Relaxed structures from a DFT study of thiophene adsorbed on bare NiSi(010), in the setting Pnma, whose b is the shortest axis

They can include metastable forms and reference structures, such as a clean host or a free molecule. Learned potentials proposed many of the starting structures, and made any amorphous part.

A slab (C4H4Ni40SSi40), relaxed in r2SCAN+rVV10 with the first 32 atoms held:
89
Lattice="10.1792 0 0 0 11.0949 0 0 0 28" pbc="T T F"
Si 4.181 0.468 5
Si 9.271 0.468 5
Si 1.636 2.305 5
Si 6.726 2.305 5
Ni 5.048 3.819 5
Ni 10.138 3.819 5
Ni 2.503 4.502 5
Ni 7.593 4.502 5
Si 4.181 6.016 5
Si 9.271 6.016 5
Si 1.636 7.853 5
Si 6.726 7.853 5
Ni 5.048 9.367 5
Ni 10.138 9.367 5
Ni 2.503 10.049 5
Ni 7.593 10.049 5
Ni 2.586 1.046 6.674
Ni 7.676 1.046 6.674
Ni 0.041 1.728 6.674
Ni 5.131 1.728 6.674
Si 3.453 3.242 6.674
Si 8.543 3.242 6.674
Si 0.908 5.079 6.674
Si 5.998 5.079 6.674
Ni 2.586 6.593 6.674
Ni 7.676 6.593 6.674
Ni 0.041 7.276 6.674
Ni 5.131 7.276 6.674
Si 3.453 8.79 6.674
Si 8.543 8.79 6.674
Si 0.908 10.627 6.674
Si 5.998 10.627 6.674
Si 4.154 5.867 8.223
Si 9.281 5.852 8.194
Si 1.663 7.997 8.218
Si 6.703 8.01 8.193
Ni 7.564 4.417 8.346
Si 9.261 0.526 8.368
Si 4.184 0.576 8.441
Si 1.639 2.214 8.405
Si 6.714 2.231 8.398
Ni 5.028 3.728 8.38
Ni 10.129 3.733 8.355
Ni 2.463 4.392 8.43
Ni 5.008 9.458 8.354
Ni 10.118 9.453 8.358
Ni 2.493 10.139 8.375
Ni 7.568 10.134 8.361
Ni 7.671 6.617 9.603
Ni 0.05 7.27 9.62
Ni 2.565 6.597 9.735
Ni 5.114 7.252 9.686
Si 5.978 5.145 9.908
Si 3.424 8.721 9.934
Si 8.515 8.703 9.891
Si 0.804 5.147 10.002
Ni 7.671 1.089 10.136
Ni 0 1.683 10.106
Si 8.634 3.368 10.149
Si 6.045 10.584 10.142
Ni 2.557 1.065 10.216
Si 3.518 3.231 10.19
Si 0.896 10.581 10.172
Ni 5.162 1.667 10.293
Ni 2.466 4.752 11.466
Ni 7.561 4.965 11.472
Ni 5.042 9.019 11.489
Ni 10.064 8.989 11.5
Si 1.465 2.654 11.591
Ni 5.096 4.034 11.588
Si 4.276 6.222 11.57
Si 9.304 6.513 11.555
Si 6.771 7.456 11.567
Si 1.726 7.596 11.604
Ni 7.526 9.69 11.567
Ni 2.438 9.784 11.581
Si 4.165 0.072 11.661
Si 9.181 0.143 11.65
Si 6.926 2.627 11.755
Ni 10.007 4.269 11.863
C 9.207 1.158 13.303
C 8.13 2.288 13.339
C 8.833 3.591 13.57
S 0.681 1.898 13.718
C 0.022 3.559 13.794
H 8.25 4.446 13.901
H 9.038 0.452 14.121
H 7.466 2.102 14.192
H 0.596 4.293 14.344

A slab (C4H4Ni40SSi40), relaxed in rev-vdW-DF2 with the first 32 atoms held:
89
Lattice="10.2708 0 0 0 11.1947 0 0 0 28.252" pbc="T T F"
Si 4.219 0.472 5.045
Si 9.354 0.472 5.045
Si 1.651 2.326 5.045
Si 6.787 2.326 5.045
Ni 5.093 3.853 5.045
Ni 10.229 3.853 5.045
Ni 2.526 4.543 5.045
Ni 7.661 4.543 5.045
Si 4.219 6.07 5.045
Si 9.354 6.07 5.045
Si 1.651 7.924 5.045
Si 6.787 7.924 5.045
Ni 5.093 9.451 5.045
Ni 10.229 9.451 5.045
Ni 2.526 10.139 5.045
Ni 7.661 10.139 5.045
Ni 2.609 1.055 6.734
Ni 7.745 1.055 6.734
Ni 0.041 1.744 6.734
Ni 5.177 1.744 6.734
Si 3.484 3.271 6.734
Si 8.62 3.271 6.734
Si 0.916 5.125 6.734
Si 6.052 5.125 6.734
Ni 2.609 6.652 6.734
Ni 7.745 6.652 6.734
Ni 0.041 7.341 6.734
Ni 5.177 7.341 6.734
Si 3.484 8.869 6.734
Si 8.62 8.869 6.734
Si 0.916 10.723 6.734
Si 6.052 10.723 6.734
Si 4.236 5.968 8.321
Si 9.311 5.958 8.303
Si 6.749 8.022 8.336
Si 1.647 8.051 8.298
Si 1.625 2.287 8.425
Ni 5.083 3.792 8.43
Ni 10.2 3.786 8.43
Ni 2.508 4.48 8.414
Ni 7.625 4.47 8.423
Ni 10.208 9.53 8.44
Ni 2.516 10.205 8.41
Ni 7.645 10.209 8.438
Si 4.215 0.538 8.455
Si 9.344 0.538 8.472
Si 6.77 2.244 8.481
Ni 5.054 9.532 8.479
Ni 2.613 6.662 9.781
Ni 0.027 7.316 9.779
Ni 7.724 6.675 9.89
Ni 5.15 7.334 9.913
Si 0.898 5.192 9.982
Si 6.04 5.171 10.042
Si 8.59 8.812 10.005
Ni 2.597 1.108 10.132
Si 3.39 8.82 10.096
Ni 0.057 1.694 10.245
Ni 5.147 1.729 10.247
Si 3.491 3.325 10.203
Si 8.663 3.279 10.19
Si 1.079 10.616 10.244
Si 6.068 10.75 10.218
Ni 7.755 1.098 10.295
Ni 10.207 9.111 11.538
Ni 10.201 4.082 11.633
Ni 7.668 4.758 11.597
Ni 2.458 4.853 11.595
Ni 5.021 9.317 11.565
Si 9.456 0.135 11.72
Si 1.656 2.604 11.746
Ni 5.04 4.045 11.671
Si 4.298 6.217 11.729
Si 9.426 6.283 11.682
Si 1.635 7.486 11.694
Si 6.798 7.822 11.688
Ni 7.644 9.972 11.66
Si 4.025 0.252 11.769
Si 6.766 2.631 11.759
Ni 2.415 9.699 11.986
C 2.059 1.676 13.416
C 3.324 0.783 13.517
S 0.566 0.61 13.771
C 1.53 10.306 13.805
C 2.903 10.565 13.847
H 4.046 1.196 14.237
H 2.053 2.429 14.22
H 1.049 9.452 14.28
H 3.607 9.878 14.321

A slab (C4H4Ni40SSi40), relaxed in vdW-DF2 with the first 32 atoms held:
89
Lattice="10.5823 0 0 0 11.5342 0 0 0 29.1088" pbc="T T F"
Si 4.347 0.486 5.198
Si 9.638 0.486 5.198
Si 1.701 2.396 5.198
Si 6.992 2.396 5.198
Ni 5.248 3.97 5.198
Ni 10.54 3.97 5.198
Ni 2.602 4.68 5.198
Ni 7.894 4.68 5.198
Si 4.347 6.254 5.198
Si 9.638 6.254 5.198
Si 1.701 8.164 5.198
Si 6.992 8.164 5.198
Ni 5.248 9.738 5.198
Ni 10.54 9.738 5.198
Ni 2.602 10.447 5.198
Ni 7.894 10.447 5.198
Ni 2.688 1.087 6.938
Ni 7.98 1.087 6.938
Ni 0.043 1.796 6.938
Ni 5.334 1.796 6.938
Si 3.59 3.37 6.938
Si 8.881 3.37 6.938
Si 0.944 5.28 6.938
Si 6.236 5.28 6.938
Ni 2.688 6.854 6.938
Ni 7.98 6.854 6.938
Ni 0.043 7.564 6.938
Ni 5.334 7.564 6.938
Si 3.59 9.138 6.938
Si 8.881 9.138 6.938
Si 0.944 11.048 6.938
Si 6.236 11.048 6.938
Si 4.327 6.202 8.623
Si 9.58 6.211 8.61
Si 1.666 8.224 8.603
Si 6.962 8.209 8.631
Ni 2.608 10.446 8.648
Si 4.325 0.49 8.67
Si 9.621 0.506 8.689
Si 1.662 2.394 8.659
Si 6.954 2.394 8.664
Ni 5.257 3.982 8.67
Ni 10.539 3.972 8.666
Ni 2.607 4.622 8.688
Ni 7.89 4.632 8.656
Ni 5.257 9.796 8.697
Ni 10.531 9.791 8.661
Ni 7.903 10.45 8.651
Si 0.919 5.374 10.316
Ni 2.658 6.896 10.256
Ni 5.316 7.525 10.33
Ni 10.567 7.535 10.259
Si 3.587 9.047 10.323
Ni 2.663 1.119 10.402
Ni 7.964 1.152 10.418
Si 3.612 3.297 10.437
Si 8.917 3.322 10.414
Si 6.27 5.341 10.37
Ni 7.945 6.921 10.353
Si 8.857 9.097 10.353
Si 0.972 11.084 10.401
Si 6.274 11.115 10.426
Ni 0.032 1.727 10.536
Ni 5.306 1.736 10.472
Ni 2.565 4.765 11.787
Ni 10.514 9.671 11.843
Ni 5.174 9.763 11.839
Ni 5.231 4.049 11.899
Ni 10.537 4.062 11.882
Ni 7.91 4.708 11.894
Ni 2.517 10.244 11.875
Ni 7.866 10.395 11.939
Si 4.337 6.189 12.029
Si 4.156 0.34 12.126
Si 9.65 0.278 12.114
Si 1.732 2.59 12.094
Si 6.975 2.587 12.068
Si 9.668 6.206 12.054
Si 1.621 8.099 12.06
Si 6.933 8.276 12.062
C 3.613 1.042 13.931
C 2.331 1.945 13.851
H 4.448 1.607 14.357
H 2.477 2.849 14.446
S 0.917 1.019 14.692
C 3.274 11.363 14.751
H 4.03 10.623 14.983
C 1.99 11.217 15.13
H 1.574 10.379 15.671
